Relaxed surfaces of Fe2Ir (I4/mmm)

Miller indices refer to the conventional cell with roughly a = 3.0 Å, c = 8.9 Å. A slab's termination, or an adsorbate's site, needn't be the most stable one. Unless it was free, the lattice is the bulk crystal's, which may come from another functional.

A (103) slab (10 Fe and 5 Ir atoms, net moment 35 μB), relaxed in r2SCAN:
15
Lattice="2.9278 0 0 -1.4639 6.3155 0 0 0 22.7933" pbc="T T F"
Fe 0 2.191 7.129
Fe 1.464 0.082 7.174
Ir 1.464 4.313 7.295
Fe 0 0.107 9.249
Ir 1.464 2.216 9.275
Fe 0 4.372 9.33
Ir 1.464 0.208 11.397
Fe 0 2.342 11.41
Fe 1.464 4.389 11.383
Fe 0 0.308 13.544
Fe 1.464 2.359 13.464
Ir 0 4.516 13.518
Ir 0 2.418 15.498
Fe 1.464 0.333 15.62
Fe 1.464 4.54 15.664

A (101) slab (8 Fe and 4 Ir atoms, net moment 28.5 μB), relaxed in r2SCAN:
12
Lattice="2.9278 0 0 -1.4639 4.7689 0 0 0 24.5117" pbc="T T F"
Fe 1.464 1.086 7.267
Ir 1.464 3.93 8.088
Fe 0 1.996 8.984
Fe 1.464 0.127 9.92
Ir 1.464 2.966 10.884
Fe 0 1.036 11.771
Fe 0 4.008 12.741
Ir 1.464 2.078 13.628
Fe 0 0.148 14.591
Fe 0 3.048 15.528
Ir 1.464 1.114 16.424
Fe 1.464 3.958 17.245

A (110) slab (12 Fe and 6 Ir atoms, net moment 42.3 μB), relaxed in r2SCAN:
18
Lattice="4.1405 0 0 -2.0703 4.5386 0 0 0 24.6713" pbc="T T F"
Fe 2.07 1.512 7.12
Fe 0 3.027 7.12
Ir 0 0 7.251
Ir 2.07 0 9.241
Fe 0 1.568 9.212
Fe 2.07 2.971 9.212
Ir 0 0 11.299
Fe 2.07 1.553 11.306
Fe 0 2.986 11.306
Ir 2.07 0 13.373
Fe 0 1.553 13.365
Fe 2.07 2.986 13.365
Ir 0 0 15.43
Fe 2.07 1.568 15.46
Fe 0 2.971 15.46
Ir 2.07 0 17.421
Fe 0 1.512 17.551
Fe 2.07 3.027 17.551

A (102) slab (18 Fe and 9 Ir atoms, net moment 63.5 μB), relaxed in r2SCAN:
27
Lattice="2.9278 0 0 0 10.802 0 0 0 24.9367" pbc="T T F"
Fe 0 5.189 7.282
Ir 1.464 3.124 7.677
Fe 0 0.995 7.909
Fe 1.464 9.704 8.342
Ir 0 7.661 8.772
Fe 1.464 5.585 9.184
Fe 0 3.548 9.651
Ir 1.464 1.411 10.01
Fe 0 10.135 10.369
Fe 1.464 8.133 10.8
Ir 0 6.026 11.258
Fe 1.464 3.927 11.644
Fe 0 1.94 12.099
Ir 1.464 10.648 12.468
Fe 0 8.555 12.838
Fe 1.464 6.567 13.293
Ir 0 4.468 13.679
Fe 1.464 2.362 14.137
Fe 0 0.359 14.568
Ir 1.464 9.084 14.927
Fe 0 6.947 15.286
Fe 1.464 4.909 15.753
Ir 0 2.833 16.165
Fe 1.464 0.791 16.595
Fe 0 9.5 17.028
Ir 1.464 7.37 17.259
Fe 0 5.306 17.654

A (105) slab (14 Fe and 7 Ir atoms, net moment 49.9 μB), relaxed in r2SCAN:
21
Lattice="2.9278 0 0 -1.4639 8.6124 0 0 0 24.6759" pbc="T T F"
Fe 0 1.695 7.249
Ir 1.464 3.654 7.844
Fe 0 5.678 8.198
Fe 1.464 7.681 8.635
Ir 1.464 1.099 9.23
Fe 0 3.195 9.845
Fe 1.464 5.213 10.24
Ir 0 7.266 10.742
Fe 0 0.718 11.353
Fe 1.464 2.708 11.83
Ir 0 4.784 12.338
Fe 1.464 6.859 12.846
Fe 1.464 0.237 13.323
Ir 0 2.301 13.934
Fe 1.464 4.354 14.436
Fe 0 6.372 14.831
Ir 1.464 8.468 15.446
Fe 1.464 1.886 16.041
Fe 0 3.889 16.478
Ir 1.464 5.914 16.832
Fe 0 7.873 17.427
